Relaxed crystal structures

PdF4 (I41md), relaxed in r2SCAN+rVV10:
{"group": "I4_1md", "cell": {"a": 6.562, "c": 5.677}, "sites": [["Pd", "4a", 0, 0, 0], ["F", "8b", 0, 0.205, 0.2633], ["F", "8b", 0, 0.2041, 0.7766]]}

Na2PdF4 (P4/mmm), relaxed in r2SCAN+rVV10:
{"group": "P4/mmm", "cell": {"a": 5.583, "c": 3.018}, "sites": [["Pd", "1a", 0, 0, 0], ["Na", "2e", 0, 0.5, 0.5], ["F", "4j", 0.2477, 0.2477, 0]]}

Ag2PdF4 (P4/mmm), relaxed in r2SCAN+rVV10:
{"group": "P4/mmm", "cell": {"a": 5.786, "c": 3.078}, "sites": [["Pd", "1a", 0, 0, 0], ["Ag", "2e", 0, 0.5, 0.5], ["F", "4j", 0.2412, 0.2412, 0]]}

PdSnF8 (I4/mmm), relaxed in r2SCAN+rVV10:
{"group": "I4/mmm", "cell": {"a": 5.628, "c": 12.923}, "sites": [["Pd", "2a", 0, 0, 0], ["Sn", "2b", 0, 0, 0.5], ["F", "8h", 0.2427, 0.2427, 0], ["F", "4e", 0, 0, 0.1459], ["F", "4e", 0, 0, 0.3561]]}

Na2PdF4 (I4/mmm), relaxed in r2SCAN+rVV10:
{"group": "I4/mmm", "cell": {"a": 4.049, "c": 11.174}, "sites": [["Pd", "2a", 0, 0, 0], ["Na", "4e", 0, 0, 0.321], ["F", "4c", 0, 0.5, 0], ["F", "4d", 0, 0.5, 0.25]]}

PbPdF4 (P42/mmc), relaxed in r2SCAN:
{"group": "P4_2/mmc", "cell": {"a": 5.954, "c": 6.059}, "sites": [["Pb", "2c", 0, 0.5, 0], ["Pd", "2e", 0, 0, 0.25], ["F", "8n", 0.2342, 0.2342, 0.25]]}

SrPdF4 (P42/mmc), relaxed in r2SCAN:
{"group": "P4_2/mmc", "cell": {"a": 5.904, "c": 5.946}, "sites": [["Sr", "2c", 0, 0.5, 0], ["Pd", "2e", 0, 0, 0.25], ["F", "8n", 0.2356, 0.2356, 0.25]]}
